Relaxed structures: SrTiO3/Ba0.5Sr0.5TiO3 on NdScO3(001)

Each layer is strained to the substrate's lattice, and an alloy is one ordered cell. In a superlattice, the layers' middles were held while the interfaces relaxed.

A superlattice of the two layers (Ba5O72Sr19Ti24), relaxed in r2SCAN:
120
Lattice="5.683 0 0 0 5.683 0 0 0 46.4322" pbc="T T T"
O 4.236 1.458 0.006
Ti 2.999 2.841 0.001
O 4.236 4.225 0.006
Ba 2.902 0 1.949
O 5.666 0 1.951
Sr 0.12 2.842 1.967
O 2.754 2.842 1.955
Ti 0.131 0 3.904
O 1.348 1.416 3.914
O 4.241 1.468 3.898
Ti 2.987 2.841 3.903
O 4.24 4.215 3.899
O 1.348 4.266 3.914
Ba 2.87 0 5.869
O 5.66 0 5.865
Sr 0.059 2.841 5.881
O 2.809 2.841 5.859
Ti 0 0 7.811
O 1.398 1.443 7.81
O 4.285 1.444 7.813
Ti 2.841 2.841 7.811
O 1.398 4.239 7.809
O 4.285 4.24 7.812
O 0.002 0 9.764
Ba 2.842 0 9.764
Sr 0.001 2.842 9.764
O 2.839 2.842 9.764
Ti 0 0 11.716
O 1.398 1.443 11.718
O 4.285 1.444 11.715
Ti 2.841 2.841 11.716
O 1.398 4.239 11.718
O 4.285 4.24 11.715
Ba 2.841 0 13.669
O 5.681 0 13.669
O 2.844 2.841 13.669
Sr 5.682 2.841 13.669
Ti 0.122 0 15.635
O 1.344 1.42 15.624
O 4.236 1.466 15.64
Ti 2.975 2.841 15.636
O 4.235 4.217 15.639
O 1.344 4.263 15.624
Ba 2.897 0 17.594
O 5.663 0 17.589
Sr 0.114 2.842 17.577
O 2.755 2.842 17.586
O 4.231 1.458 19.541
Ti 2.995 2.841 19.548
O 4.231 4.226 19.542
Ti 0.135 0 19.553
O 1.364 1.404 19.582
O 1.363 4.279 19.583
Sr 2.958 0 21.482
O 5.556 0 21.467
Sr 0.12 2.841 21.457
O 2.811 2.841 21.468
O 1.378 1.396 23.342
O 1.378 4.287 23.342
Ti 0.154 0 23.386
O 4.215 1.444 23.438
Ti 2.985 2.841 23.396
O 4.216 4.239 23.438
O 0.014 0 25.314
Sr 2.962 0 25.313
Sr 0.112 2.841 25.317
O 2.683 2.842 25.309
Ti 0.143 0 27.241
O 4.22 1.444 27.156
Ti 2.991 2.841 27.223
O 4.22 4.239 27.156
O 1.377 1.398 27.312
O 1.378 4.285 27.312
Sr 2.898 0 29.17
O 5.514 0 29.156
Sr 0.05 2.842 29.173
O 2.941 2.841 29.158
O 1.421 1.421 30.975
O 1.421 4.262 30.975
Ti 0 0 31.077
Ti 2.841 2.841 31.077
O 4.262 1.421 31.179
O 4.262 4.262 31.179
O 0.152 0 32.997
Sr 2.836 0 32.997
Sr 0.006 2.841 32.997
O 2.689 2.842 32.997
O 4.262 1.421 34.814
O 4.262 4.262 34.814
Ti 0 0 34.916
Ti 2.841 2.841 34.916
O 1.421 1.421 35.018
O 1.421 4.262 35.018
Sr 2.847 0 36.835
O 5.531 0 36.835
O 2.994 2.841 36.835
Sr 5.677 2.842 36.835
O 1.379 1.4 38.672
O 1.379 4.283 38.672
Ti 0.135 0 38.751
O 4.222 1.443 38.844
Ti 2.985 2.841 38.771
O 4.222 4.24 38.844
O 0.028 0 40.674
Sr 2.959 0 40.678
Sr 0.11 2.841 40.675
O 2.677 2.842 40.68
O 4.22 1.445 42.542
O 4.22 4.238 42.542
Ti 0.158 0 42.603
O 1.382 1.395 42.648
Ti 2.988 2.841 42.59
O 1.383 4.288 42.648
Sr 2.96 0 44.502
O 5.553 0 44.515
Sr 0.122 2.842 44.527
O 2.819 2.841 44.513
Ti 0.14 0 46.427
O 1.369 1.403 46.393
O 1.368 4.28 46.392
